Relaxed structures from a DFT study of interstitial Ta in SiC (P63mc)

They can include metastable forms and reference structures, such as a clean host or a free molecule. Learned potentials proposed many of the starting structures, and made any amorphous part.

A periodic cell (C80Si80Ta, charge +2, net moment 1 μB), relaxed in HSE06:
161
Lattice="-6.1558 10.6622 0 7.6948 -2.6655 -10.0772 -12.3116 -5.3311 0" pbc="T T T"
Si -3.076 -5.333 -10.075
Si -4.618 -2.667 -10.071
Si -1.54 -2.67 -10.068
Si -6.155 0.002 -10.075
Si -3.078 0.002 -10.067
Si 0.001 -0.005 -10.072
Si -1.535 2.667 -10.074
C -9.229 -0.037 -8.259
C -10.802 2.687 -8.26
C -7.563 2.741 -8.283
C -6.159 -5.334 -8.189
C -3.075 -5.337 -8.185
C -7.698 -2.668 -8.19
C -4.621 -2.667 -8.185
C -1.547 -2.672 -8.184
C 1.524 -2.661 -8.192
C 4.523 -2.615 -8.241
C -6.157 0.005 -8.185
C -3.079 0 -8.183
C -0.008 -0.018 -8.187
C 3.072 -0.005 -8.197
C 1.537 2.559 -8.236
C -4.595 2.673 -8.189
C -1.53 2.667 -8.185
C -6.14 5.344 -8.19
C -3.072 5.336 -8.191
C 0.006 5.334 -8.19
Si -9.079 1.866 -8.087
Si 1.52 4.243 -7.674
Si -0.182 7.192 -7.677
Si -4.615 -6.201 -7.558
Si -6.154 -3.553 -7.557
Si -3.081 -3.553 -7.555
Si -0.006 -3.548 -7.557
Si -7.676 -0.897 -7.558
Si -4.613 -0.891 -7.555
Si -1.547 -0.9 -7.556
Si 1.533 -0.892 -7.557
Si 4.601 -0.858 -7.558
Si -0.024 1.737 -7.555
Si 3.098 1.747 -7.558
Si -6.113 1.778 -7.557
Si -3.07 1.775 -7.556
Si -4.611 4.446 -7.555
Si -7.674 4.477 -7.557
Si -3.123 7.106 -7.558
Si -1.552 4.435 -7.548
Ta -10.588 0.996 -6.651
C -7.697 -6.216 -5.668
C -9.231 -3.559 -5.668
C -6.155 -3.554 -5.665
C -3.078 -3.553 -5.664
C -7.678 -0.9 -5.664
C -4.615 -0.891 -5.664
C -1.54 -0.891 -5.665
C 1.539 -0.89 -5.666
C -6.157 1.782 -5.665
C -3.079 1.772 -5.664
C 0.001 1.773 -5.666
C -7.693 4.437 -5.666
C -4.619 4.445 -5.664
C -1.563 4.429 -5.661
C -10.774 4.462 -5.663
C -6.158 7.107 -5.665
C -3.08 7.11 -5.668
C -10.798 -0.928 -5.615
C -12.359 1.774 -5.615
C -9.204 1.793 -5.394
Si -6.163 -5.32 -5.038
Si -7.688 -2.679 -5.039
Si -4.615 -2.666 -5.039
Si -1.541 -2.666 -5.045
Si -6.14 0.004 -5.038
Si -3.078 -0.005 -5.044
Si -0.003 -0.008 -5.045
Si 3.073 -0.003 -5.042
Si 1.542 2.634 -5.025
Si -7.656 2.687 -4.974
Si -4.61 2.67 -5.041
Si -1.545 2.651 -5.039
Si -9.222 5.342 -5.036
Si -6.154 5.333 -5.041
Si -3.092 5.333 -5.038
Si -0.08 5.285 -4.957
Si -4.624 7.997 -5.045
Si -1.564 8.014 -5.025
Si -9.135 -0.061 -4.9
Si -10.775 2.781 -4.899
C -9.227 -5.328 -3.157
C -7.692 -2.661 -3.157
C -4.617 -2.666 -3.153
C -6.158 0.003 -3.154
C -3.082 -0.001 -3.158
C -0.001 0 -3.159
C -4.611 2.669 -3.156
C -1.536 2.668 -3.155
C -12.305 5.33 -3.156
C -6.155 5.329 -3.154
C -3.073 5.332 -3.154
C -7.698 7.994 -3.159
C -4.616 7.996 -3.159
C -10.77 -2.668 -3.146
C -12.316 -0.003 -3.108
C -9.227 -0.025 -3.069
C -13.85 2.669 -3.145
C -10.788 2.684 -3.068
C -7.676 2.675 -3.104
C -9.23 5.329 -3.149
Si -10.772 -4.445 -2.537
Si -7.677 -4.433 -2.544
Si -12.311 -1.791 -2.504
Si -9.229 -1.805 -2.484
Si -6.151 -1.774 -2.522
Si -3.079 -1.778 -2.532
Si -13.861 0.895 -2.503
Si -10.775 0.886 -2.486
Si -7.678 0.893 -2.488
Si -4.619 0.893 -2.534
Si -1.545 0.891 -2.542
Si -15.39 3.556 -2.537
Si -12.332 3.572 -2.484
Si -9.218 3.566 -2.485
Si -6.141 3.555 -2.511
Si -3.075 3.554 -2.524
Si -10.768 6.222 -2.52
Si -7.692 6.22 -2.528
Si -4.615 6.214 -2.54
Si -6.161 8.882 -2.547
C -1.551 0.897 -0.652
C -13.809 6.243 -0.664
C -6.16 8.882 -0.654
C -10.765 -4.439 -0.646
C -12.309 -1.781 -0.615
C -9.231 -1.788 -0.604
C -6.15 -1.77 -0.627
C -13.852 0.892 -0.615
C -10.774 0.888 -0.606
C -7.696 0.886 -0.608
C -4.631 0.897 -0.645
C -6.151 3.541 -0.628
C -15.381 3.559 -0.646
C -12.317 3.562 -0.603
C -9.23 3.557 -0.603
C -3.075 3.555 -0.627
C -10.762 6.222 -0.625
C -7.69 6.217 -0.628
C -4.614 6.205 -0.65
C -9.233 8.888 -0.631
Si -3.101 0.014 -0.06
Si -0.013 0.005 -0.079
Si -6.152 5.307 -0.052
Si -15.333 5.363 -0.102
Si -4.618 7.983 -0.078
Si -7.681 -2.657 -0.001
Si -6.158 0.002 -0.002
Si -4.614 2.665 -0.009
Si -1.54 2.667 -0.007
Si -12.296 5.339 0
Si -3.076 5.328 -0.006
Si -10.772 7.998 -0.007
Si -7.693 7.997 -0.035

A periodic cell (C80Si80Ta, charge +1), relaxed in HSE06:
161
Lattice="-6.1558 10.6622 0 7.6948 -2.6655 -10.0772 -12.3116 -5.3311 0" pbc="T T T"
Si -3.074 -5.334 -10.075
Si -4.618 -2.667 -10.072
Si -1.54 -2.669 -10.072
Si -6.154 0.004 -10.074
Si -3.078 0.001 -10.071
Si 0.001 -0.005 -10.075
Si -1.535 2.665 -10.075
C -9.203 -0.025 -8.262
C -10.779 2.703 -8.263
C -7.56 2.743 -8.268
C -6.158 -5.332 -8.189
C -3.069 -5.329 -8.186
C -7.695 -2.668 -8.189
C -4.618 -2.667 -8.186
C -1.544 -2.669 -8.186
C 1.526 -2.66 -8.193
C 4.529 -2.615 -8.238
C -6.146 0.006 -8.185
C -3.075 -0.001 -8.185
C -0.006 -0.016 -8.188
C 3.074 -0.004 -8.196
C 1.541 2.564 -8.233
C -4.591 2.674 -8.19
C -1.531 2.663 -8.185
C -6.138 5.347 -8.192
C -3.076 5.335 -8.191
C -0.013 5.323 -8.197
Si -9.071 1.87 -8.008
Si -0.183 7.185 -7.653
Si -4.608 -6.203 -7.562
Si -6.153 -3.553 -7.557
Si -3.078 -3.551 -7.555
Si -0.004 -3.545 -7.558
Si -7.674 -0.89 -7.563
Si -4.61 -0.891 -7.555
Si -1.544 -0.898 -7.557
Si 1.535 -0.891 -7.557
Si 4.604 -0.86 -7.555
Si -0.02 1.74 -7.552
Si 3.098 1.75 -7.555
Si -6.107 1.779 -7.554
Si -3.068 1.773 -7.556
Si 1.515 4.245 -7.649
Si -4.611 4.447 -7.556
Si -7.67 4.482 -7.554
Si -3.119 7.107 -7.555
Si -1.551 4.434 -7.548
Ta -10.65 0.959 -6.684
C -7.7 -6.218 -5.665
C -9.234 -3.561 -5.666
C -6.157 -3.556 -5.665
C -3.08 -3.555 -5.664
C -7.68 -0.899 -5.671
C -4.616 -0.892 -5.664
C -1.542 -0.894 -5.665
C 1.537 -0.89 -5.665
C -6.149 1.785 -5.665
C -3.078 1.769 -5.664
C -0.001 1.765 -5.663
C -7.688 4.443 -5.665
C -4.621 4.445 -5.665
C -1.57 4.423 -5.661
C -10.774 4.459 -5.67
C -6.16 7.109 -5.665
C -3.088 7.112 -5.664
C -10.813 -0.95 -5.58
C -12.385 1.771 -5.58
C -9.191 1.8 -5.406
Si -6.161 -5.327 -5.042
Si -7.693 -2.673 -5.043
Si -4.618 -2.668 -5.041
Si -1.543 -2.668 -5.044
Si -6.147 0.005 -5.042
Si -3.08 -0.006 -5.044
Si -0.005 -0.01 -5.043
Si 3.074 -0.003 -5.041
Si -1.544 2.649 -5.039
Si 1.538 2.636 -5.015
Si -7.667 2.681 -4.983
Si -4.609 2.669 -5.042
Si -9.226 5.334 -5.04
Si -6.154 5.334 -5.042
Si -3.093 5.333 -5.039
Si -0.084 5.281 -4.956
Si -4.626 7.998 -5.042
Si -1.564 8.009 -5.016
Si -9.15 -0.032 -4.939
Si -10.757 2.752 -4.939
C -9.23 -5.329 -3.155
C -7.694 -2.662 -3.158
C -4.619 -2.667 -3.154
C -6.159 0.003 -3.156
C -3.082 -0.002 -3.158
C -0.002 -0.004 -3.156
C -4.611 2.669 -3.156
C -1.536 2.665 -3.154
C -12.307 5.329 -3.157
C -9.231 5.327 -3.152
C -6.155 5.329 -3.154
C -3.076 5.332 -3.153
C -7.699 7.992 -3.158
C -4.619 7.997 -3.156
C -10.773 -2.677 -3.136
C -12.322 -0.007 -3.102
C -9.229 -0.024 -3.087
C -13.859 2.67 -3.136
C -10.788 2.681 -3.086
C -7.676 2.675 -3.108
Si -10.772 -4.448 -2.53
Si -7.68 -4.435 -2.543
Si -12.311 -1.792 -2.502
Si -9.232 -1.799 -2.494
Si -6.154 -1.775 -2.525
Si -3.081 -1.779 -2.531
Si -13.862 0.895 -2.501
Si -10.774 0.886 -2.497
Si -7.686 0.892 -2.499
Si -4.621 0.893 -2.535
Si -1.545 0.889 -2.538
Si -15.392 3.556 -2.529
Si -12.328 3.565 -2.493
Si -9.223 3.56 -2.496
Si -6.143 3.554 -2.513
Si -3.074 3.554 -2.523
Si -10.769 6.219 -2.523
Si -7.694 6.217 -2.528
Si -4.615 6.215 -2.536
Si -6.162 8.88 -2.539
C -13.814 6.24 -0.659
C -10.764 -4.441 -0.643
C -12.309 -1.783 -0.613
C -9.23 -1.786 -0.608
C -6.15 -1.771 -0.629
C -13.853 0.892 -0.612
C -10.774 0.887 -0.61
C -7.696 0.886 -0.612
C -4.629 0.896 -0.644
C -1.549 0.895 -0.65
C -6.15 3.543 -0.629
C -15.382 3.56 -0.642
C -12.315 3.561 -0.607
C -9.23 3.556 -0.609
C -3.075 3.555 -0.627
C -10.762 6.221 -0.627
C -7.691 6.216 -0.63
C -4.614 6.208 -0.648
C -9.234 8.887 -0.633
C -6.161 8.881 -0.649
Si -3.097 0.012 -0.054
Si -0.009 0.003 -0.061
Si -15.341 5.358 -0.087
Si -4.616 7.987 -0.06
Si -7.683 -2.658 -0.003
Si -6.158 0.002 -0.004
Si -4.613 2.665 -0.008
Si -1.54 2.665 -0.004
Si -12.297 5.337 -0.002
Si -6.151 5.31 -0.047
Si -3.077 5.329 -0.004
Si -10.772 7.998 -0.006
Si -7.694 7.996 -0.026

A periodic cell (C80Si80Ta, net moment 1 μB), relaxed in HSE06:
161
Lattice="-6.1558 10.6622 0 7.6948 -2.6655 -10.0772 -12.3116 -5.3311 0" pbc="T T T"
Si -3.134 -5.3 -10.06
Si 0.058 -5.297 -10.056
Si 4.591 -2.671 -10.076
Si -1.537 -2.608 -10.058
Si 0.009 0.019 -10.075
Si 3.074 0.006 -10.076
Si -7.694 2.603 -10.06
Si -4.564 2.639 -10.055
Si -1.52 2.659 -10.075
Si 1.547 2.667 -10.075
Si -0.012 5.312 -10.076
Si 1.478 7.962 -10.063
C -6.161 -5.335 -8.191
C -3.08 -5.329 -8.194
C -7.695 -2.665 -8.187
C -4.617 -2.662 -8.193
C 1.534 -2.661 -8.189
C 4.604 -2.671 -8.186
C -1.54 -2.645 -8.177
C -9.238 0 -8.191
C -6.153 0.001 -8.193
C -3.078 0.004 -8.189
C 0 0.007 -8.183
C 3.075 0.003 -8.184
C -10.802 2.649 -8.183
C -7.692 2.664 -8.193
C -4.595 2.655 -8.171
C -1.533 2.662 -8.184
C 1.543 2.666 -8.183
C -6.149 5.335 -8.186
C -3.077 5.327 -8.188
C -0.008 5.323 -8.186
Si -4.619 -6.232 -7.58
Si -6.155 -3.553 -7.565
Si -3.077 -3.547 -7.566
Si -0.005 -3.544 -7.561
Si -7.693 -0.887 -7.565
Si -4.616 -0.887 -7.561
Si -1.546 -0.881 -7.558
Si 1.538 -0.887 -7.557
Si 4.61 -0.894 -7.56
Si -9.244 1.783 -7.58
Si -6.146 1.776 -7.563
Si 0.004 1.781 -7.553
Si -7.692 4.445 -7.586
Si -4.61 4.435 -7.559
Si -1.542 4.437 -7.553
Si 1.534 4.442 -7.558
Si -3.087 7.105 -7.557
Si -0.017 7.098 -7.55
Si -3.067 1.772 -7.545
Si 3.079 1.778 -7.549
C -7.695 -6.222 -5.662
C -6.156 -3.555 -5.667
C -3.082 -3.558 -5.672
C -10.774 -0.886 -5.661
C -7.696 -0.886 -5.667
C -4.624 -0.891 -5.665
C -1.562 -0.896 -5.676
C 1.534 -0.889 -5.66
C -12.317 1.774 -5.659
C -9.231 1.797 -5.693
C -6.155 1.779 -5.668
C -3.076 1.773 -5.653
C -0.002 1.777 -5.657
C -10.756 4.434 -5.694
C -7.687 4.447 -5.684
C -4.615 4.442 -5.664
C -1.541 4.439 -5.658
C -6.159 7.11 -5.666
C -3.082 7.107 -5.661
C -9.234 -3.554 -5.648
Si -6.13 -5.346 -5.094
Si -9.233 0.032 -5.093
Si -0.03 -0.015 -5.083
Si -10.771 2.666 -5.056
Si -7.69 2.677 -5.055
Si -9.224 5.327 -5.057
Si -9.236 -5.332 -5.027
Si -10.773 -2.665 -5.025
Si -7.695 -2.665 -5.031
Si -4.616 -2.668 -5.042
Si -1.547 -2.673 -5.047
Si -6.158 0.005 -5.041
Si -3.09 -0.003 -5.039
Si -4.617 2.666 -5.039
Si -1.544 2.664 -5.031
Si -6.153 5.332 -5.047
Si -3.079 5.33 -5.037
Si -0.004 5.331 -5.034
Si -4.622 7.993 -5.037
Si -1.542 7.993 -5.036
C -4.609 -2.669 -3.152
C -0.126 -0.072 -3.21
C -6.159 0.012 -3.151
C -3.11 -0.008 -3.152
C -9.23 0.135 -3.218
C -10.763 2.67 -3.166
C -7.683 2.691 -3.163
C -12.193 5.268 -3.219
C -9.209 5.322 -3.165
C -6.147 5.333 -3.156
C -7.711 7.974 -3.157
C -9.236 -5.37 -3.131
C -10.808 -2.647 -3.13
C -7.662 -2.645 -3.133
C -12.317 0.006 -3.146
C -13.847 2.659 -3.148
C -4.62 2.67 -3.15
C -1.555 2.664 -3.144
C -3.078 5.331 -3.149
C -4.624 7.986 -3.148
Si -11.001 -4.574 -2.573
Si -7.471 -4.566 -2.578
Si -9.23 -1.522 -2.579
Si -12.334 -1.769 -2.506
Si -6.138 -1.765 -2.509
Si -3.081 -1.783 -2.517
Si -13.854 0.887 -2.516
Si -10.792 0.922 -2.519
Si -7.671 0.937 -2.519
Si -4.63 0.896 -2.517
Si -1.599 0.886 -2.514
Si -15.392 3.533 -2.508
Si -12.291 3.521 -2.519
Si -9.226 3.556 -2.523
Si -6.15 3.567 -2.521
Si -3.087 3.557 -2.516
Si -10.718 6.218 -2.519
Si -7.686 6.206 -2.522
Si -4.616 6.214 -2.518
Si -6.185 8.836 -2.517
Ta -9.237 -3.556 -1.629
C -10.918 -4.526 -0.589
C -12.344 -1.763 -0.624
C -6.126 -1.758 -0.626
C -9.228 -1.619 -0.591
C -13.852 0.888 -0.624
C -10.777 0.912 -0.628
C -7.689 0.925 -0.627
C -4.629 0.897 -0.623
C -1.581 0.877 -0.625
C -15.391 3.521 -0.626
C -12.292 3.541 -0.629
C -9.228 3.555 -0.627
C -6.151 3.565 -0.625
C -3.087 3.557 -0.623
C -13.708 6.146 -0.589
C -10.736 6.209 -0.626
C -7.686 6.207 -0.625
C -4.615 6.215 -0.624
C -9.235 8.879 -0.624
C -6.183 8.856 -0.627
Si -12.311 0.011 -0.004
Si -6.163 0.016 -0.001
Si -13.84 2.662 -0.004
Si -10.767 2.67 -0.001
Si -1.556 2.658 -0.003
Si -3.078 5.332 0
Si -10.763 7.987 -0.001
Si -4.629 7.989 -0.003

A periodic cell (C80Si80Ta, net moment 1 μB), relaxed in HSE06:
161
Lattice="-6.1558 10.6622 0 7.6948 -2.6655 -10.0772 -12.3116 -5.3311 0" pbc="T T T"
Si -3.076 -5.274 -10.06
Si 7.64 -2.635 -10.061
Si -6.102 -0.026 -10.056
Si -3.058 -0.007 -10.076
Si -7.636 2.699 -10.057
Si -0.06 5.296 -10.064
Si 3.079 5.269 -10.061
C -6.155 -5.328 -8.194
C -3.078 -5.311 -8.178
C -7.691 -2.665 -8.194
C -4.616 -2.662 -8.191
C -1.538 -2.659 -8.184
C 1.537 -2.663 -8.185
C 4.612 -2.67 -8.192
C -9.23 -0.002 -8.194
C -6.133 -0.011 -8.172
C -3.071 -0.004 -8.185
C 0.005 0 -8.184
C 3.078 0 -8.188
C -10.774 2.667 -8.195
C -7.687 2.67 -8.187
C -4.615 2.661 -8.189
C -1.546 2.658 -8.187
C 1.535 2.665 -8.192
C -6.16 5.335 -8.19
C -3.09 5.325 -8.187
C -0.028 5.314 -8.184
Si -4.615 -6.212 -7.567
Si -6.154 -3.553 -7.562
Si -0.001 -3.553 -7.558
Si -3.084 -3.547 -7.559
Si -7.684 -0.89 -7.564
Si -1.534 -0.884 -7.555
Si 1.541 -0.888 -7.55
Si 4.618 -0.888 -7.566
Si -9.23 1.779 -7.587
Si -6.149 1.77 -7.56
Si -3.08 1.771 -7.555
Si -0.004 1.776 -7.559
Si 3.08 1.778 -7.566
Si -4.625 4.439 -7.559
Si -1.555 4.433 -7.551
Si 1.53 4.449 -7.581
Si -7.699 4.452 -7.562
Si -3.084 7.103 -7.561
Si -0.001 7.096 -7.582
Si -4.605 -0.894 -7.546
C -7.694 -6.221 -5.669
C -9.234 -3.552 -5.668
C -6.162 -3.556 -5.667
C -3.1 -3.562 -5.677
C -10.769 -0.869 -5.694
C -7.693 -0.887 -5.669
C -4.615 -0.893 -5.655
C -1.54 -0.889 -5.658
C -12.294 1.768 -5.695
C -9.225 1.781 -5.685
C -6.153 1.776 -5.665
C -3.079 1.774 -5.659
C -0.001 1.779 -5.662
C -10.776 4.438 -5.673
C -7.697 4.444 -5.667
C -4.62 4.441 -5.662
C -1.544 4.439 -5.66
C -6.16 7.107 -5.661
C -3.078 7.105 -5.664
C 1.539 -0.889 -5.649
Si -1.568 -2.681 -5.085
Si -9.228 0.011 -5.056
Si -10.762 2.661 -5.058
Si 1.54 2.697 -5.094
Si 0.002 5.331 -5.057
Si -1.512 7.981 -5.095
Si -9.233 -5.33 -5.033
Si -6.154 -5.333 -5.043
Si -7.696 -2.661 -5.042
Si -4.629 -2.669 -5.04
Si -6.155 0.001 -5.04
Si -3.082 -0.002 -5.032
Si 0 0 -5.027
Si -7.691 2.666 -5.048
Si -4.617 2.664 -5.038
Si -1.542 2.665 -5.035
Si -9.241 5.324 -5.048
Si -6.16 5.327 -5.038
Si -3.08 5.327 -5.037
Si -4.618 7.996 -5.028
C -7.697 -2.654 -3.153
C -4.648 -2.673 -3.153
C -10.768 -2.53 -3.219
C -12.301 0.004 -3.167
C -9.221 0.025 -3.164
C -6.159 0.004 -3.151
C -13.731 2.602 -3.22
C -10.748 2.656 -3.166
C -7.686 2.667 -3.157
C -12.303 5.327 -3.154
C -9.25 5.308 -3.159
C -7.82 7.924 -3.211
C -9.2 -5.311 -3.134
C -3.094 -0.002 -3.145
C -0.034 0.018 -3.131
C -4.616 2.665 -3.15
C -1.543 2.671 -3.147
C -6.162 5.32 -3.15
C -3.074 5.324 -3.149
C -4.618 7.958 -3.132
Si -10.768 -4.187 -2.58
Si -15.165 3.431 -2.579
Si -6.383 8.754 -2.574
Si -7.676 -4.43 -2.511
Si -6.168 -1.77 -2.518
Si -3.137 -1.78 -2.515
Si -12.33 -1.744 -2.52
Si -9.209 -1.729 -2.52
Si -13.829 0.856 -2.521
Si -10.764 0.891 -2.524
Si -7.688 0.901 -2.522
Si -4.626 0.891 -2.517
Si -1.56 0.896 -2.507
Si -9.224 3.54 -2.523
Si -6.154 3.548 -2.519
Si -12.256 3.552 -2.521
Si -3.08 3.552 -2.517
Si -10.775 6.213 -2.518
Si -7.723 6.17 -2.518
Si -4.619 6.198 -2.51
Ta -16.931 4.44 -1.63
C -10.767 -4.285 -0.592
C -12.315 -1.754 -0.629
C -6.167 -1.769 -0.624
C -9.227 -1.741 -0.628
C -13.83 0.875 -0.63
C -10.766 0.889 -0.628
C -7.689 0.899 -0.626
C -4.625 0.891 -0.624
C -1.571 0.902 -0.625
C -15.247 3.48 -0.59
C -12.274 3.543 -0.628
C -9.225 3.541 -0.627
C -6.153 3.55 -0.625
C -3.078 3.554 -0.625
C -13.819 6.239 -0.627
C -10.773 6.214 -0.625
C -7.721 6.19 -0.628
C -4.618 6.187 -0.627
C -6.301 8.801 -0.59
C -9.275 8.874 -0.626
Si -13.85 -2.655 -0.005
Si -7.701 -2.65 -0.002
Si -15.379 -0.004 -0.005
Si -12.305 0.004 -0.002
Si -9.224 0.019 0.001
Si -6.159 0.005 0
Si -3.094 -0.008 -0.004
Si -7.686 2.667 0.001
Si -4.616 2.666 -0.002
Si -12.302 5.321 -0.002
Si -9.245 5.312 0
Si -6.167 5.323 -0.004
Si -10.798 7.99 0
